Relaxed structures: Fm-3m PbF2(111) on P63/mmc InSe(0001)

1 cell of PbF2(111) on 1 of InSe(0001), with [1-10] along [11-20]; the film is strained by −3.4% and −3.4% in the plane and +4.1% along its normal. The learned potential PET-MAD placed the film on the substrate, for up to three pairs of terminations. DFT then relaxed up to 6 Å on each side of the interface, with the rest of the substrate held and the rest of the film rigid, and the same atoms of each slab alone.

The interface (12 F, 6 In, 6 Pb and 6 Se atoms), relaxed in r2SCAN+rVV10:
30
Lattice="4.0256 0 0 -2.0128 3.4863 0 0 0 57.6" pbc="T T F"
Se 0.006 2.33 6.773
In 2.019 1.17 8.042
In 2.013 1.162 10.84
Se 0 2.324 12.108
Se 2.013 1.162 15.237
In 0 2.324 16.505
In 0 2.324 19.296
Se 2.013 1.162 20.563
Se 0 2.324 23.692
In 2.012 1.162 24.959
In 2.004 1.167 27.751
Se -0.009 2.329 29.01
F 1.981 1.167 31.481
Pb 3.992 0.005 32.286
F -0.033 2.33 33.272
F 3.992 0.008 34.814
Pb -0.034 2.333 35.791
F 1.979 1.172 36.734
F -0.033 2.334 38.407
Pb 1.98 1.172 39.341
F 3.992 0.01 40.276
F 1.979 1.171 41.949
Pb 3.993 0.01 42.883
F -0.034 2.334 43.818
F 3.992 0.009 45.491
Pb -0.039 2.334 46.441
F 1.973 1.171 47.417
F -0.04 2.331 48.974
Pb 1.972 1.171 49.969
F 3.989 0.012 50.801

The strained slab of Fm-3m PbF2(111) alone (12 F and 6 Pb atoms), relaxed in r2SCAN+rVV10:
18
Lattice="4.0256 0 0 -2.0128 3.4863 0 0 0 33.6" pbc="T T F"
F 1.981 1.185 7.147
Pb 3.993 0.02 7.973
F -0.031 2.346 8.954
F 3.994 0.02 10.493
Pb -0.033 2.344 11.48
F 1.98 1.182 12.42
F -0.033 2.344 14.093
Pb 1.98 1.182 15.027
F 3.993 0.02 15.962
F 1.98 1.181 17.635
Pb 3.993 0.02 18.569
F -0.033 2.344 19.504
F 3.993 0.019 21.177
Pb -0.038 2.345 22.127
F 1.974 1.181 23.104
F -0.039 2.341 24.66
Pb 1.972 1.181 25.655
F 3.99 0.022 26.487
